Relaxed structures: GaAs/In0.25Al0.125Ga0.625As0.375P0.625 on GaAs(001)

Each layer is strained to the substrate's lattice, and an alloy is one quasirandom cell.

Bulk In0.25Al0.125Ga0.625As0.375P0.625, strained in its (001) plane (2 Al, 6 As, 10 Ga, 4 In and 10 P atoms), relaxed in r2SCAN+rVV10:
32
Lattice="7.9917 0 0 0 7.9917 0 0 0 11.2169" pbc="T T T"
Ga 3.986 4.014 0.649
Ga 3.944 7.976 0.597
In 0.006 4.019 0.732
Ga 0.058 7.966 0.663
As 5.984 0 1.943
P 5.872 3.998 2.035
As 2.11 4 2.239
As 2.016 7.98 2.153
Al 2.017 1.983 3.632
In 5.97 2.021 3.564
Ga 2.02 6.004 3.617
In 5.971 5.973 3.565
P 0.075 2.009 5.022
P 3.917 1.998 5.043
P 0.092 5.983 4.994
P 3.904 5.997 5.017
Ga 3.955 4.015 6.339
Ga 3.996 7.978 6.304
Al 7.989 7.975 6.31
Ga 0.046 4.015 6.357
P 5.981 4.086 7.607
P 5.972 7.896 7.585
As 2.021 0.003 7.717
P 2.017 3.998 7.731
In 5.934 1.985 9.033
Ga 5.928 6.001 9.016
Ga 2.064 2.04 9.081
Ga 2.06 5.957 9.075
As 7.988 6.061 10.374
As 0.095 1.926 10.465
P 3.902 2.017 10.549
P 3.993 5.978 10.46

A superlattice of the two layers (3 Al, 33 As, 38 Ga, 7 In and 15 P atoms), relaxed in r2SCAN:
96
Lattice="7.9917 0 0 0 7.9917 0 0 0 33.7786" pbc="T T T"
Ga 0.029 0.001 0.715
Ga 0.039 3.994 0.716
Ga 3.963 0.002 0.779
Ga 3.954 3.993 0.752
As 6.007 0.001 2.118
As 6.001 3.994 2.103
As 1.98 0.001 2.187
As 1.987 3.994 2.185
Ga 5.999 2.001 3.529
Ga 5.999 5.991 3.526
Ga 1.99 1.997 3.583
Ga 1.99 5.994 3.58
As 4.007 1.998 4.959
As 7.978 1.999 4.971
As 4.007 5.994 4.957
As 7.977 5.993 4.969
Ga 4.002 0 6.372
Ga 7.984 0 6.377
Ga 4.002 3.996 6.37
Ga 7.985 3.996 6.375
As 1.998 0 7.779
As 5.993 0 7.789
As 1.996 3.996 7.774
As 5.994 3.996 7.784
Ga 1.995 2.001 9.189
Ga 5.996 2.001 9.192
Ga 1.995 5.991 9.189
Ga 5.996 5.992 9.192
As 3.997 2.008 10.589
As 7.99 1.999 10.605
As 3.997 5.984 10.588
As 7.99 5.993 10.605
Ga 3.999 0 11.97
Ga 7.989 0 12.017
Ga 4.002 3.996 12.013
Ga 7.985 3.996 12.019
As 2.024 0 13.388
As 2.002 3.997 13.411
As 5.99 3.997 13.444
As 5.968 7.99 13.404
Ga 2.02 1.989 14.801
Ga 5.972 1.979 14.837
Ga 2.02 6.003 14.803
Ga 5.972 6.012 14.842
As 0.02 1.916 16.172
As 0.021 6.074 16.178
As 3.975 2.005 16.27
As 3.974 5.987 16.275
Ga 0.049 0.002 17.657
Ga 3.956 0.002 17.68
In 0.014 3.993 17.703
Ga 3.992 3.994 17.713
As 6.007 0.003 18.987
P 5.903 3.994 19.056
As 1.994 0.013 19.175
As 2.09 3.981 19.256
In 5.986 2.026 20.595
Ga 2.007 6.005 20.616
In 5.987 5.967 20.587
Al 2.006 1.985 20.668
P 0.099 5.983 22.018
P 3.9 5.996 22.011
P 0.078 2.011 22.061
P 3.92 1.998 22.053
Ga 3.952 4.018 23.342
Al 0 7.973 23.33
Ga 3.995 7.973 23.308
Ga 0.048 4.019 23.378
P 5.978 4.089 24.612
P 5.971 7.893 24.591
As 2.025 0.002 24.728
P 2.02 3.999 24.74
In 5.935 1.986 26.034
Ga 5.928 6.001 26.019
Ga 2.063 2.043 26.087
Ga 2.061 5.954 26.081
As 7.987 6.055 27.373
As 0.095 1.93 27.469
P 3.903 2.019 27.547
P 3.995 5.976 27.457
Ga 3.943 7.974 28.799
Ga 3.989 4.017 28.861
Ga 0.06 7.961 28.87
In 0.001 4.021 28.96
As 5.98 7.989 30.134
P 5.863 4 30.26
As 2.022 7.97 30.352
As 2.117 4.01 30.45
Al 2.025 1.977 31.808
In 5.956 2.002 31.763
Ga 2.031 6.011 31.838
In 5.958 5.991 31.771
P 0.084 1.999 33.171
P 3.901 1.979 33.241
P 0.082 5.993 33.184
P 3.911 6.011 33.256
